Relaxed structures from a DFT study of one Mo atom on free-standing monolayer 1T-SnS2 with one S vacancy in the upper face

They can include metastable forms and reference structures, such as a clean host or a free molecule. Learned potentials proposed many of the starting structures, and made any amorphous part.

A slab (MoS31Sn16), relaxed in r2SCAN+rVV10:
48
Lattice="14.6204 0 0 -7.3102 12.6617 0 0 0 17" pbc="T T F"
S -0.13 2.599 6.434
S 4.017 2.318 6.908
Sn 1.799 1.466 7.177
S -1.923 5.38 7.226
S 1.88 5.345 7.279
S 11.082 2.019 7.431
S 7.377 2.09 7.39
S 5.537 5.35 7.418
S 9.112 5.289 7.406
S -3.695 8.464 7.419
S 0.004 8.46 7.378
S 5.409 11.394 7.44
S -1.859 11.565 7.391
S 1.823 11.586 7.442
S -5.57 11.663 7.442
S 3.673 8.405 7.499
S 7.314 8.562 7.666
Sn -0.069 4.224 8.51
Sn 3.646 4.223 8.725
Sn 5.508 1.01 8.772
Sn 10.978 4.201 8.785
Sn -1.825 7.376 8.813
Sn 12.957 0.941 8.881
Sn 9.207 1.027 8.892
Sn 7.324 4.2 8.857
Sn 1.82 7.378 8.873
Sn -3.632 10.481 8.939
Sn 0.013 10.534 8.878
Sn 3.645 10.53 8.934
Sn 5.474 7.361 9.013
Sn 9.14 7.378 8.972
Sn 7.177 10.572 9.258
Mo 1.242 0.418 9.494
S 1.657 2.82 9.866
S 3.517 0.01 10.198
S 5.378 3.087 10.212
S -1.759 3.315 10.168
S 0.005 6.223 10.189
S 7.284 0.001 10.319
S 9.151 3.147 10.308
S 3.593 6.185 10.349
S 10.993 6.281 10.296
S -1.779 9.451 10.342
S 11.038 0.001 10.373
S 7.306 6.241 10.413
S 1.811 9.481 10.37
S -5.334 9.409 10.487
S 5.357 9.392 10.566

A slab (MoS31Sn16, net moment 2 μB), relaxed in r2SCAN+rVV10:
48
Lattice="14.6204 0 0 -7.3102 12.6617 0 0 0 17" pbc="T T F"
S 5.077 11.566 6.592
S 7.364 8.068 6.818
S 7.366 2.159 7.239
S 0.076 2.315 7.2
S 9.195 5.193 7.257
S -1.802 5.31 7.313
S -3.576 8.478 7.296
S 3.614 8.455 7.321
Sn 6.98 10.359 7.321
S 1.728 11.632 7.282
S 11.125 2.062 7.355
S 5.454 5.224 7.371
S 1.883 5.326 7.398
S 0.024 8.474 7.379
S -5.499 11.611 7.364
S -1.897 11.617 7.436
S 3.609 2.07 7.467
Sn 9.171 7.339 8.62
Sn 3.661 10.63 8.618
Sn 5.62 1.148 8.667
Sn 9.214 1.075 8.745
Sn 13.005 0.939 8.836
Sn 1.648 1.227 8.844
Sn 7.346 4.243 8.769
Sn 11.042 4.179 8.776
Sn 0.006 4.277 8.782
Sn -1.792 7.382 8.815
Sn 5.504 7.401 8.801
Sn 3.664 4.261 8.901
Sn 1.86 7.42 8.871
Sn -3.611 10.458 8.911
Sn 0.032 10.557 8.858
Mo 7.798 11.408 9.584
S 5.821 10.055 9.966
S 9.055 9.404 10.112
S 7.251 0.048 10.245
S 9.153 3.169 10.212
S 7.421 6.321 10.201
S 10.952 6.328 10.201
S 3.612 12.628 10.195
S -1.761 3.143 10.25
S 5.517 3.121 10.27
S 1.81 3.243 10.348
S 0.018 6.345 10.299
S -1.758 9.494 10.338
S 1.935 9.566 10.256
S 3.682 6.363 10.355
S -4.439 12.296 10.407

A slab (MoS31Sn16), relaxed in r2SCAN+rVV10:
48
Lattice="14.6204 0 0 -7.3102 12.6617 0 0 0 17" pbc="T T F"
S -0.003 2.296 6.825
S -2.032 5.421 6.754
S 2.028 5.421 6.753
S -0.002 8.507 6.887
S -3.701 8.453 6.991
S 3.697 8.454 6.99
S -5.366 11.506 6.951
S 5.362 11.508 6.951
S -1.839 11.636 7.042
S 1.835 11.637 7.042
S 3.627 2.086 7.104
S 7.308 2.108 7.082
S 10.989 2.087 7.104
S 5.515 5.276 7.052
S 9.1 5.276 7.052
S 7.308 8.545 7.217
Sn -0.002 4.637 7.752
Sn 1.921 0.761 8.446
Sn 12.694 0.763 8.447
Sn -1.842 7.477 8.37
Sn 1.838 7.478 8.369
Sn -0.002 10.57 8.441
Sn 3.684 4.218 8.469
Sn 7.307 4.21 8.548
Sn 10.931 4.218 8.469
Sn -3.649 10.502 8.505
Sn 3.646 10.502 8.505
Sn 5.497 1.034 8.555
Sn 9.119 1.035 8.554
Sn 5.484 7.388 8.552
Sn 9.132 7.387 8.552
Sn 7.309 10.6 8.83
Mo -0.001 2.52 9.258
S -0.002 6.375 9.691
S -3.588 6.286 9.902
S 3.583 6.286 9.901
S -1.797 9.483 9.917
S 1.794 9.484 9.916
S 5.463 3.157 9.993
S 9.152 3.157 9.993
S 7.308 6.294 10.013
S -3.618 12.583 10.031
S 3.614 12.584 10.03
S -0.002 12.654 10.005
S -5.287 9.358 10.098
S 5.283 9.358 10.097
S -1.861 3.265 10.245
S 1.857 3.266 10.247

A slab (MoS31Sn16), relaxed in r2SCAN+rVV10:
48
Lattice="14.6204 0 0 -7.3102 12.6617 0 0 0 17" pbc="T T F"
S -5.128 11.26 6.433
S 4.011 2.33 6.907
Sn 2.164 0.836 7.178
S -3.619 8.317 7.225
S -1.747 11.629 7.279
S 0 2.017 7.443
S 7.396 2.131 7.419
S -1.834 5.24 7.416
S 1.772 5.28 7.389
S 9.13 5.257 7.405
S 5.493 5.353 7.39
S 0.013 8.446 7.376
S 3.631 8.458 7.441
S 7.284 8.598 7.432
S 5.257 11.661 7.441
S 1.8 11.651 7.499
S 11.066 2.063 7.665
Sn -3.693 10.5 8.51
Sn 5.474 1.056 8.727
Sn 3.623 4.277 8.772
Sn -1.84 7.403 8.811
Sn 9.122 7.417 8.785
Sn -0.055 4.286 8.935
Sn 7.293 4.253 8.858
Sn 1.814 7.417 8.877
Sn 5.488 7.47 8.892
Sn -0.016 10.559 8.872
Sn 3.627 10.564 8.934
Sn 7.288 10.761 8.883
Sn 9.107 1.071 9.013
Sn 10.954 4.237 8.969
Sn 12.738 0.943 9.26
Mo 0.976 0.877 9.494
S 3.265 0.034 9.867
S 1.762 3.052 10.197
S 5.356 3.124 10.213
S -5.323 9.488 10.169
S -1.923 9.564 10.188
S 7.148 0.029 10.35
S 3.637 6.319 10.318
S -3.69 6.389 10.294
S -0.021 6.405 10.339
S 7.295 6.361 10.308
S 9.052 3.217 10.412
S 1.8 9.5 10.369
S 5.514 9.568 10.374
S -1.834 3.348 10.485
S 3.498 12.616 10.567

A slab (MoS31Sn16, net moment 2 μB), relaxed in r2SCAN+rVV10:
48
Lattice="14.6204 0 0 -7.3102 12.6617 0 0 0 17" pbc="T T F"
S 0.05 2.182 6.565
S 5.72 5.455 6.823
S 3.736 2.201 6.948
S 1.91 5.364 6.948
S 7.345 2.177 7.019
S 10.866 2.269 6.971
S 3.693 8.502 7.02
S 5.533 11.505 6.971
S 9.269 5.381 7.074
S -3.57 8.533 7.15
S 0.036 8.518 7.068
S 7.43 8.565 7.074
S -1.78 11.663 7.068
S 1.871 11.673 7.072
S -1.73 5.303 7.21
S -5.447 11.741 7.211
Sn 12.91 1.165 7.755
Sn 3.907 4.408 8.076
Sn 5.504 1.122 8.494
Sn 9.13 1.139 8.509
Sn 7.402 4.306 8.453
Sn 1.86 7.434 8.495
Sn 5.565 7.486 8.453
Sn 0.039 10.616 8.541
Sn 3.687 10.566 8.51
Sn 1.84 1.3 8.591
Sn 0.181 4.172 8.59
Sn 11.017 4.334 8.605
Sn -1.736 7.448 8.625
Sn 9.228 7.48 8.57
Sn 7.398 10.603 8.605
Sn -3.592 10.663 8.625
S 5.429 3.32 9.825
S 3.725 6.27 9.825
S 7.341 6.391 9.938
S 7.343 0.1 9.982
S 9.134 3.254 9.985
S 1.894 9.538 9.982
S 5.521 9.511 9.985
S -1.756 9.58 10.044
S 3.836 0.09 10.059
S -3.622 6.422 10.079
S 0.132 6.506 10.059
S -5.423 9.543 10.079
S 3.507 12.618 10.195
Mo 12.789 1.095 10.404
S 12.579 3.345 10.433
S 7.323 12.45 10.435

A slab (MoS31Sn16), relaxed in r2SCAN+rVV10:
48
Lattice="14.6204 0 0 -7.3102 12.6617 0 0 0 17" pbc="T T F"
S 4.985 11.474 6.435
S 7.302 8.02 6.907
Sn 6.931 10.367 7.176
S 1.68 11.635 7.226
S 3.612 8.358 7.279
S 7.277 2.124 7.405
S 11.092 2.054 7.431
S 0.137 2.277 7.44
S 5.436 5.189 7.418
S 9.179 5.226 7.389
S -1.822 5.287 7.442
S -0.024 8.426 7.378
S -3.644 8.486 7.39
S -5.583 11.65 7.441
S -1.877 11.627 7.417
S 1.858 5.276 7.499
S 3.543 2.045 7.664
Sn 3.609 10.608 8.51
Sn 5.466 7.391 8.725
Sn 9.151 1.052 8.785
Sn 9.18 7.385 8.771
Sn 0 10.552 8.812
Sn 12.962 0.969 8.881
Sn 0.004 4.237 8.934
Sn 7.325 4.217 8.857
Sn 11.014 4.173 8.892
Sn -1.815 7.381 8.878
Sn 1.821 7.394 8.872
Sn -3.592 10.565 8.936
Sn 5.481 1.054 8.97
Sn 3.663 4.238 9.012
Sn 1.735 1.159 9.256
Mo 7.561 11.376 9.493
S 5.688 9.815 9.865
S 7.316 6.459 10.212
S 1.914 9.543 10.188
S 9.05 9.609 10.196
S 3.549 12.526 10.168
S 7.357 -0.001 10.295
S 9.151 3.161 10.308
S 10.942 6.352 10.319
S 3.741 6.455 10.349
S -1.774 9.475 10.341
S 12.819 3.101 10.374
S 5.548 3.212 10.412
S -0.004 6.351 10.37
S -3.516 12.574 10.485
S 1.845 3.323 10.565

A slab (MoS31Sn16), relaxed in r2SCAN+rVV10:
48
Lattice="14.6204 0 0 -7.3102 12.6617 0 0 0 17" pbc="T T F"
S 5.448 11.523 6.565
S 5.446 4.982 6.825
S 3.62 8.327 6.948
S 0.112 2.115 6.97
S 10.78 2.116 6.97
S 1.794 5.212 7.018
S 9.098 5.213 7.021
S 7.273 8.328 6.952
S 3.606 1.944 7.074
S 7.284 1.945 7.073
S -1.865 5.205 7.072
S -3.681 8.372 7.071
S -0.049 8.372 7.068
S -5.584 11.506 7.215
S -1.866 11.487 7.15
S 1.854 11.506 7.21
Sn 12.756 0.894 7.754
Sn 5.446 7.077 8.079
Sn 3.609 4.098 8.452
Sn 7.283 4.099 8.453
Sn 0.003 4.186 8.508
Sn 10.889 4.185 8.511
Sn -1.864 7.321 8.541
Sn 1.803 7.335 8.493
Sn 9.089 7.334 8.498
Sn 5.446 0.93 8.57
Sn 1.825 0.953 8.605
Sn 9.065 0.953 8.602
Sn -3.721 10.441 8.629
Sn -0.008 10.441 8.625
Sn 3.789 10.419 8.593
Sn 7.103 10.419 8.598
S 3.742 6.3 9.825
S 7.149 6.299 9.827
S 5.445 3.109 9.937
S 1.833 3.125 9.984
S 9.059 3.123 9.984
S -0.002 6.253 9.981
S 10.896 6.252 9.983
S -1.863 9.393 10.045
S 1.742 9.295 10.059
S 9.151 9.294 10.063
S -3.665 12.589 10.08
S -0.063 12.587 10.078
S -1.865 3.315 10.196
S 0.191 0.093 10.435
S 10.702 0.098 10.434
Mo 12.757 1.038 10.402

A slab (MoS31Sn16), relaxed in r2SCAN+rVV10:
48
Lattice="14.6204 0 0 -7.3102 12.6617 0 0 0 17" pbc="T T F"
S 0.136 2.333 6.696
S 5.371 11.362 6.78
S 10.815 2.205 6.981
S -1.872 5.32 7.19
S 1.854 5.306 7.163
S 5.497 5.262 7.244
S 3.643 8.374 7.199
S -0.027 8.455 7.24
S -5.469 11.529 7.229
S 1.825 11.605 7.246
S 3.611 2.067 7.27
S 7.279 2.094 7.265
S 9.099 5.315 7.273
S -3.691 8.447 7.314
S -1.839 11.6 7.31
S 7.297 8.561 7.426
Sn 12.884 0.994 7.518
Sn 0.004 4.231 8.516
Sn 1.683 0.998 8.605
Sn 9.157 1.043 8.648
Sn 10.956 4.236 8.643
Sn 3.706 10.495 8.592
Sn 3.636 4.193 8.666
Sn 7.299 4.204 8.716
Sn -1.844 7.411 8.73
Sn 1.812 7.386 8.68
Sn 5.475 7.361 8.734
Sn -0.011 10.541 8.749
Sn 5.45 1.03 8.765
Sn 9.106 7.42 8.81
Sn -3.701 10.561 8.778
Sn 7.256 10.717 8.957
Mo 13.507 0.802 10.068
S -1.747 3.098 10.078
S 9.214 3.101 10.124
S 1.703 3.177 10.09
S -0.009 6.29 10.101
S 3.616 6.256 10.146
S 1.854 9.506 10.133
S 3.991 12.642 10.078
S 3.583 0.018 10.197
S 7.38 0.011 10.19
S 5.462 3.153 10.18
S 7.296 6.269 10.223
S 10.976 6.276 10.19
S 5.306 9.377 10.224
S -1.837 9.499 10.217
S -5.466 9.488 10.304

A slab (MoS31Sn16, net moment 2 μB), relaxed in r2SCAN+rVV10:
48
Lattice="14.6204 0 0 -7.3102 12.6617 0 0 0 17" pbc="T T F"
S 5.131 11.629 6.218
S 0.122 2.079 7.445
S 10.93 2.2 7.45
S 8.947 5.41 7.424
S 1.681 11.778 7.403
S -1.92 5.406 7.494
S 3.637 8.308 7.478
S 7.201 8.435 7.506
S -3.693 8.518 7.543
S -0.037 8.481 7.55
S -5.435 11.747 7.514
S 7.264 2.208 7.569
S -1.818 11.697 7.572
S 3.634 2.21 7.666
S 5.354 5.35 7.675
Sn 12.863 0.647 7.904
S 1.613 5.243 7.894
Sn 3.776 10.673 8.149
Sn 10.817 4.43 8.696
Sn 7.398 10.559 8.719
Sn 9.106 1.14 8.973
Sn 7.231 4.302 9.04
Sn -1.846 7.443 9.017
Sn 9.106 7.475 8.992
Sn -3.636 10.618 9.014
Sn 0.003 10.59 9.028
Sn 5.458 1.126 9.074
Sn 1.807 1.155 9.114
Sn 5.399 7.455 9.137
Sn 3.571 4.284 9.209
Sn 1.719 7.466 9.16
Sn -0.214 4.184 9.503
Mo 5.407 11.732 10.2
S 1.925 9.673 10.293
S 9.27 3.296 10.363
S 10.903 6.338 10.417
S 9.042 9.593 10.392
S 3.633 0.024 10.517
S 7.324 0.088 10.48
S 7.316 6.423 10.497
S -1.873 9.563 10.48
S 10.859 0.212 10.649
S 5.526 3.228 10.572
S 3.609 6.439 10.623
S 1.955 3.105 10.734
S -0.107 6.596 10.668
S -0.018 0.162 10.775
S 5.409 9.528 10.782

A slab (MoS31Sn16, net moment 2 μB), relaxed in r2SCAN+rVV10:
48
Lattice="14.6204 0 0 -7.3102 12.6617 0 0 0 17" pbc="T T F"
S -1.94 5.444 6.015
S 0.078 2.209 6.06
S 0.021 8.517 6.149
S 1.958 5.226 6.165
S 3.688 8.413 6.209
S 1.758 11.685 6.222
S 11.038 2.171 6.299
S 9.199 5.37 6.314
S 5.743 5.469 6.251
S -3.64 8.632 6.294
S 5.347 11.518 6.266
S 7.384 2.213 6.415
S 7.459 8.635 6.37
S -1.816 11.743 6.365
S 3.708 2.201 6.546
S -5.321 11.948 6.534
Sn -0.143 4.354 7.252
Sn 12.998 1.202 7.53
Sn 3.983 4.42 7.556
Sn 1.839 7.398 7.598
Sn -1.781 7.493 7.622
Sn 3.494 10.508 7.571
Sn 11.03 4.304 7.726
Sn 0.011 10.611 7.713
Sn 7.584 10.683 7.748
Sn 9.242 1.113 7.823
Sn 9.256 7.488 7.808
Sn 7.47 4.316 7.856
Sn 5.595 7.558 7.851
Sn -3.537 10.66 7.906
Sn 5.604 1.129 7.951
Sn 1.918 1.257 8.255
S -1.625 3.373 9.043
S 0.086 6.229 8.966
S 3.619 6.284 9.147
S 1.767 9.438 9.106
S -3.518 6.395 9.171
S -1.703 9.491 9.224
S 7.428 0.014 9.294
S 5.559 3.337 9.286
S 9.29 3.271 9.287
S 7.448 6.414 9.288
S -5.311 9.534 9.322
Mo 5.766 11.815 9.316
S 3.442 12.379 9.393
S 5.06 9.543 9.456
S -3.387 12.645 9.477
S 6.865 12.44 10.985

A slab (MoS31Sn16, net moment 2 μB), relaxed in r2SCAN+rVV10:
48
Lattice="14.6204 0 0 -7.3102 12.6617 0 0 0 17" pbc="T T F"
S -5.169 11.76 5.995
S 5.188 11.76 5.997
S 7.368 8.363 6.245
S 5.614 5.408 6.466
S 3.643 8.437 6.504
S -3.56 8.45 6.516
S -1.739 11.701 6.54
S 1.769 11.706 6.507
S 7.345 2.221 6.599
S -1.852 5.347 6.557
S 9.225 5.342 6.608
S 0.028 8.465 6.578
S 11.108 2.13 6.749
S 1.839 5.265 6.678
S 0.144 2.166 6.798
S 3.549 2.177 6.804
Sn 7.279 10.785 6.798
Sn 3.665 10.682 7.831
Sn 3.893 4.404 7.873
Sn 5.559 7.593 7.931
Sn -3.54 10.611 7.928
Sn 1.729 0.57 8.028
Sn -0.158 4.324 7.979
Sn 7.397 4.338 8.046
Sn 9.188 7.533 7.97
Sn 0.05 10.623 8.041
Sn 5.519 1.139 8.071
Sn 9.166 1.129 8.058
Sn -1.788 7.463 8.059
Sn 1.858 7.464 8.06
Sn 10.992 4.249 8.152
Sn 12.91 0.904 8.291
S -5.546 9.832 9.347
S 5.589 9.821 9.325
S 3.731 6.392 9.446
S 7.333 6.56 9.428
Mo 7.344 11.445 9.449
S 3.775 0.058 9.518
S 7.335 0.097 9.508
S 5.525 3.331 9.5
S 0.053 6.324 9.527
S -3.624 6.449 9.51
S -1.762 9.555 9.496
S 1.885 9.567 9.454
S 3.516 12.646 9.534
S -1.748 3.208 9.619
S 9.122 3.267 9.574
S 0.034 0.268 11.005

A slab (MoS31Sn16), relaxed in r2SCAN+rVV10:
48
Lattice="14.6204 0 0 -7.3102 12.6617 0 0 0 17" pbc="T T F"
S -5.357 11.357 6.694
S -0.159 2.307 6.785
S 3.812 2.175 6.981
S -1.88 5.299 7.204
S 1.826 5.256 7.25
S 9.118 5.253 7.247
S -3.642 8.382 7.165
S 0.025 8.437 7.243
S -1.766 11.602 7.191
S 5.407 11.616 7.231
S 7.364 2.107 7.273
S 5.483 5.292 7.266
S 3.654 8.435 7.312
S 7.294 8.485 7.273
S 1.849 11.616 7.315
S 11.074 2.044 7.428
Sn 1.731 0.985 7.517
Sn -3.648 10.523 8.515
Sn 5.502 1.037 8.643
Sn -0.076 4.183 8.598
Sn 3.634 4.191 8.648
Sn 7.332 10.692 8.607
Sn 7.301 4.221 8.718
Sn 10.945 4.221 8.736
Sn -1.82 7.379 8.683
Sn 9.121 7.398 8.669
Sn 0.03 10.534 8.732
Sn 9.183 1.047 8.811
Sn 1.823 7.38 8.751
Sn 5.477 7.41 8.766
Sn 3.686 10.569 8.778
Sn 12.963 1.002 8.961
Mo 1.254 0.533 10.066
S 1.64 2.856 10.077
S 5.387 3.113 10.125
S -0.005 6.282 10.136
S 10.918 6.385 10.149
S -1.859 9.506 10.102
S -5.411 9.585 10.091
S -3.752 12.607 10.077
S 7.258 0 10.191
S 9.089 3.191 10.225
S -1.846 3.358 10.228
S 3.629 6.245 10.191
S 7.308 6.337 10.182
S 1.834 9.484 10.218
S 5.533 9.533 10.198
S 3.637 12.632 10.306

A slab (MoS31Sn16, net moment 2 μB), relaxed in r2SCAN+rVV10:
48
Lattice="14.6204 0 0 -7.3102 12.6617 0 0 0 17" pbc="T T F"
Sn 7.348 10.309 6.032
S 5.453 11.86 6.931
S 7.323 8.122 7.38
S 3.632 8.3 7.495
S -5.567 11.538 7.466
S -0.082 2.139 7.577
S 5.431 4.935 7.565
S -1.896 5.23 7.742
S 1.822 5.161 7.696
S -0.01 8.436 7.697
S -3.609 8.465 7.738
S 9.12 5.234 7.767
S 1.775 11.655 7.814
S 7.278 2.011 7.87
S -1.916 11.556 7.92
S 3.512 1.909 8
S 10.95 2.075 8
Mo 7.114 12.402 8.386
Sn 5.428 7.119 8.672
Sn -0.038 4.117 9.12
Sn 1.829 7.336 9.077
Sn 9.132 7.452 9.143
Sn 3.8 10.578 9.076
Sn 3.6 4.136 9.228
Sn 7.288 4.175 9.224
Sn -1.804 7.319 9.183
Sn 10.897 4.263 9.293
Sn 0.06 10.495 9.256
Sn 5.461 0.996 9.389
Sn 9.079 1.035 9.407
Sn -3.578 10.394 9.458
Sn 1.842 1.049 9.728
Sn 12.563 1.183 9.747
S 6.547 10.959 9.929
S 7.13 6.488 10.446
S 3.743 6.368 10.477
S 0.044 6.256 10.579
S 1.962 9.401 10.567
S 9.169 9.42 10.627
S 5.447 3.192 10.738
S 10.917 6.358 10.669
S 9.04 3.245 10.789
S 1.796 3.266 10.836
S -1.688 9.369 10.755
S -0.037 12.591 10.815
S -1.841 3.342 10.864
S -3.588 12.52 10.934
S 10.778 0.014 10.968
